Relaxed crystal structures

Li2BaAu3 (Cmcm), relaxed in r2SCAN+rVV10:
{"group": "Cmcm", "cell": {"a": 10.975, "b": 8.75, "c": 5.395}, "sites": [["Li", "8e", 0.203, 0, 0], ["Ba", "4c", 0, 0.3086, 0.25], ["Au", "4c", 0, 0.9331, 0.25], ["Au", "8g", 0.1969, 0.723, 0.25]]}

Li2BaAu (R3m), relaxed in r2SCAN+rVV10:
{"group": "R3m", "cell": {"a": 4.644, "c": 17.17}, "sites": [["Li", "3a", 0, 0, 0], ["Li", "3a", 0, 0, 0.3008], ["Ba", "3a", 0, 0, 0.4881], ["Au", "3a", 0, 0, 0.6852]]}

Li2BaSi (Pmmn), relaxed in r2SCAN+rVV10:
{"group": "Pmmn", "origin": 2, "cell": {"a": 4.649, "b": 6.714, "c": 6.267}, "sites": [["Li", "4e", 0.25, 0.0497, 0.0897], ["Ba", "2a", 0.25, 0.25, 0.5969], ["Si", "2b", 0.25, 0.75, 0.8087]]}

LiBaGe2 (Pnma), relaxed in r2SCAN+rVV10:
{"group": "Pnma", "cell": {"a": 7.395, "b": 4.62, "c": 11.844}, "sites": [["Li", "4c", 0.1156, 0.25, 0.0636], ["Ba", "4c", 0.1339, 0.25, 0.3604], ["Ge", "4c", 0.0351, 0.25, 0.8398], ["Ge", "4c", 0.2019, 0.25, 0.6533]]}

Li4Ba3Sn8 (C2/m), relaxed in r2SCAN+rVV10:
{"group": "C2/m", "cell": {"a": 18.559, "b": 6.705, "c": 6.818, "beta": 98.25}, "sites": [["Li", "4g", 0, 0.2171, 0], ["Li", "4i", 0.2124, 0, 0.6271], ["Ba", "2c", 0, 0, 0.5], ["Ba", "4i", 0.3223, 0, 0.1918], ["Sn", "4i", 0.1287, 0, 0.9536], ["Sn", "4i", 0.4844, 0, 0.7019], ["Sn", "8j", 0.1499, 0.2675, 0.3012]]}

Li5BaAg2 (Immm), relaxed in r2SCAN+rVV10:
{"group": "Immm", "cell": {"a": 4.324, "b": 8.355, "c": 10.502}, "sites": [["Li", "2a", 0, 0, 0], ["Li", "8l", 0, 0.3203, 0.3337], ["Ba", "2d", 0.5, 0, 0.5], ["Ag", "4i", 0, 0, 0.2508]]}

Li2Ba5Sr4 (Pbam), relaxed in r2SCAN+rVV10:
{"group": "Pbam", "cell": {"a": 11.114, "b": 23.983, "c": 4.523}, "sites": [["Li", "4g", 0.018, 0.3036, 0], ["Ba", "2b", 0, 0, 0.5], ["Ba", "4h", 0.1357, 0.4174, 0.5], ["Ba", "4h", 0.2454, 0.2254, 0.5], ["Sr", "4g", 0.055, 0.8486, 0], ["Sr", "4g", 0.1996, 0.5712, 0]]}

Li15Ba2Al2 (R-3m), relaxed in r2SCAN+rVV10:
{"group": "R-3m", "cell": {"a": 10.355, "c": 14.665}, "sites": [["Li", "9d", 0.5, 0, 0.5], ["Li", "18f", 0.2581, 0, 0], ["Li", "18h", 0.1514, 0.8486, 0.1858], ["Ba", "6c", 0, 0, 0.3451], ["Al", "6c", 0, 0, 0.0944]]}

Li2BaMg3 (P6/mmm), relaxed in r2SCAN+rVV10:
{"group": "P6/mmm", "cell": {"a": 10.92, "c": 4.902}, "sites": [["Li", "6l", 0.1845, 0.369, 0], ["Ba", "1a", 0, 0, 0], ["Ba", "2d", "1/3", "2/3", 0.5], ["Mg", "3f", 0.5, 0, 0], ["Mg", "6k", 0.304, 0, 0.5]]}

Li4Ba3Si8 (C2/m), relaxed in r2SCAN+rVV10:
{"group": "C2/m", "cell": {"a": 17.072, "b": 5.988, "c": 6.302, "beta": 95.85}, "sites": [["Li", "4g", 0, 0.2408, 0], ["Li", "4i", 0.213, 0, 0.6085], ["Ba", "2c", 0, 0, 0.5], ["Ba", "4i", 0.326, 0, 0.2079], ["Si", "4i", 0.1292, 0, 0.0017], ["Si", "4i", 0.475, 0, 0.6767], ["Si", "8j", 0.1431, 0.2882, 0.2827]]}
